Relaxed structures: LiSeAsS

Films of LiSeAsS with (010) faces were cut to different thicknesses. Each has the bulk's composition, and bare surfaces. Indices refer to the conventional cell of the ordered crystal (Cm). On the tetragonal axes of the simpler crystal in which S and As aren't told apart, (010) is of the type {110}. The in-plane lattice was held at the bulk's, and all atoms relaxed.

LiSeAsS (Cm), relaxed in PBEsol (GPAW):
{"group": "Cm", "cell": {"a": 5.351, "b": 5.297, "c": 5.548, "beta": 92.66}, "sites": [["As", "2a", 0.2257, 0.5, 0.5758], ["Li", "2a", 0.2556, 0, 0.9982], ["S", "2a", 0.2599, 0.5, 0.9723], ["Se", "2a", 0.2626, 0, 0.4851]]}

The (010) surface of LiSeAsS (Cm), 5.3 Å film, relaxed in PBEsol (GPAW):
8
Lattice="5.5481 0.0002 0 -0.2484 5.3451 0 0 0 15.6488" pbc="T T F"
S 0.08 2.629 6.435
As 2.26 2.789 6.646
Se 2.562 5.253 6.555
Li 5.276 5.345 6.758
Li 5.4 2.672 8.89
As 2.384 0.116 9.002
Se 2.686 2.581 9.093
S -0.045 5.302 9.213

The (010) surface of LiSeAsS (Cm), 5.3 Å film, relaxed in r2SCAN (VASP):
8
Lattice="5.6494 -0.0451 0 -0.2966 5.4449 0 0 0 15.6488" pbc="T T F"
S 0.092 2.65 6.436
As 2.256 2.827 6.608
Se 2.572 5.264 6.611
Li 5.609 0.04 6.787
Li 5.461 2.762 8.862
As 2.404 0.105 9.041
Se 2.721 2.541 9.038
S -0.057 5.372 9.213

The (010) surface of LiSeAsS (Cm), 7.9 Å film, relaxed in PBEsol (GPAW):
12
Lattice="5.5481 0.0002 0 -0.2484 5.3451 0 0 0 18.2975" pbc="T T F"
S 0.02 2.632 6.541
Se 2.55 5.221 6.504
As 2.186 2.851 6.6
Li 5.266 5.324 6.705
As 2.431 0.086 9.149
Li -0.045 2.638 9.149
Se 2.834 2.639 9.149
S -0.03 5.281 9.149
Li 5.266 5.324 11.593
As 2.186 2.851 11.698
S 0.02 2.632 11.757
Se 2.55 5.221 11.793

The (010) surface of LiSeAsS (Cm), 7.9 Å film, relaxed in r2SCAN (VASP):
12
Lattice="5.6494 -0.0451 0 -0.2966 5.4449 0 0 0 18.2975" pbc="T T F"
S 0.038 2.671 6.542
Se 2.557 5.233 6.492
As 2.184 2.899 6.577
Li 5.619 -0.023 6.703
As 2.443 0.094 9.149
Se 2.842 2.618 9.149
Li -0.103 2.733 9.149
S -0.041 5.382 9.149
Li 5.619 -0.023 11.595
As 2.184 2.899 11.721
S 0.038 2.671 11.756
Se 2.557 5.233 11.806

The (010) surface of LiSeAsS (Cm), 10.6 Å film, relaxed in PBEsol (GPAW):
16
Lattice="5.5481 0.0002 0 -0.2484 5.3451 0 0 0 20.9463" pbc="T T F"
S 0.025 2.633 6.525
Se 2.509 5.258 6.476
As 2.195 2.809 6.597
Li 5.224 5.339 6.731
As 2.414 0.115 8.979
Se 2.78 2.599 9.058
Li -0.057 2.644 9.151
S -0.034 5.288 9.176
S 0.09 2.616 11.77
Li -0.181 5.316 11.795
Se 2.656 5.272 11.888
As 2.29 2.787 11.967
Li 5.348 2.667 14.215
As 2.319 0.136 14.35
S -0.099 5.306 14.422
Se 2.633 2.586 14.47

The (010) surface of LiSeAsS (Cm), 10.6 Å film, relaxed in r2SCAN (VASP):
16
Lattice="5.6494 -0.0451 0 -0.2966 5.4449 0 0 0 20.9463" pbc="T T F"
S 0.035 2.666 6.49
As 2.188 2.856 6.5
Se 2.514 5.287 6.473
Li 5.565 -0.01 6.742
As 2.436 0.127 8.931
Se 2.799 2.57 8.926
Li -0.089 2.723 9.104
S -0.039 5.387 9.158
Li 0.06 0 11.842
S 0.109 2.665 11.788
As 2.288 2.849 12.015
Se 2.651 5.293 12.02
Li 5.416 2.713 14.204
As 2.337 0.133 14.446
Se 2.662 2.564 14.473
S -0.113 5.389 14.456

The (010) surface of LiSeAsS (Cm), 13.2 Å film, relaxed in PBEsol (GPAW):
20
Lattice="5.5481 0.0002 0 -0.2484 5.3451 0 0 0 23.5951" pbc="T T F"
Se 2.509 5.238 6.5
S -0.004 2.632 6.553
As 2.166 2.83 6.59
Li 5.223 5.329 6.757
As 2.408 0.102 9.063
Se 2.79 2.626 9.091
Li -0.072 2.644 9.161
S -0.042 5.289 9.209
S 0.059 2.622 11.798
As 2.247 2.835 11.798
Se 2.661 5.24 11.798
Li -0.181 5.311 11.798
Li -0.072 2.644 14.434
S -0.042 5.289 14.386
As 2.408 0.102 14.532
Se 2.79 2.626 14.504
Li 5.223 5.329 16.838
S -0.004 2.632 17.042
As 2.166 2.83 17.005
Se 2.509 5.238 17.095

The (010) surface of LiSeAsS (Cm), 13.2 Å film, relaxed in r2SCAN (VASP):
20
Lattice="5.6494 -0.0451 0 -0.2966 5.4449 0 0 0 23.5951" pbc="T T F"
S 0.007 2.679 6.535
As 2.155 2.893 6.531
Se 2.509 5.272 6.47
Li 5.269 5.399 6.751
As 2.425 0.121 9.018
Se 2.806 2.614 9.028
Li -0.112 2.7 9.161
S -0.049 5.394 9.183
S 0.084 2.678 11.798
As 2.254 2.899 11.798
Se 2.673 5.249 11.798
Li -0.225 5.401 11.798
Li -0.112 2.7 14.434
S -0.049 5.394 14.412
As 2.425 0.121 14.577
Se 2.806 2.614 14.567
Li 5.269 5.399 16.844
S 0.007 2.679 17.06
As 2.155 2.893 17.064
Se 2.509 5.272 17.125
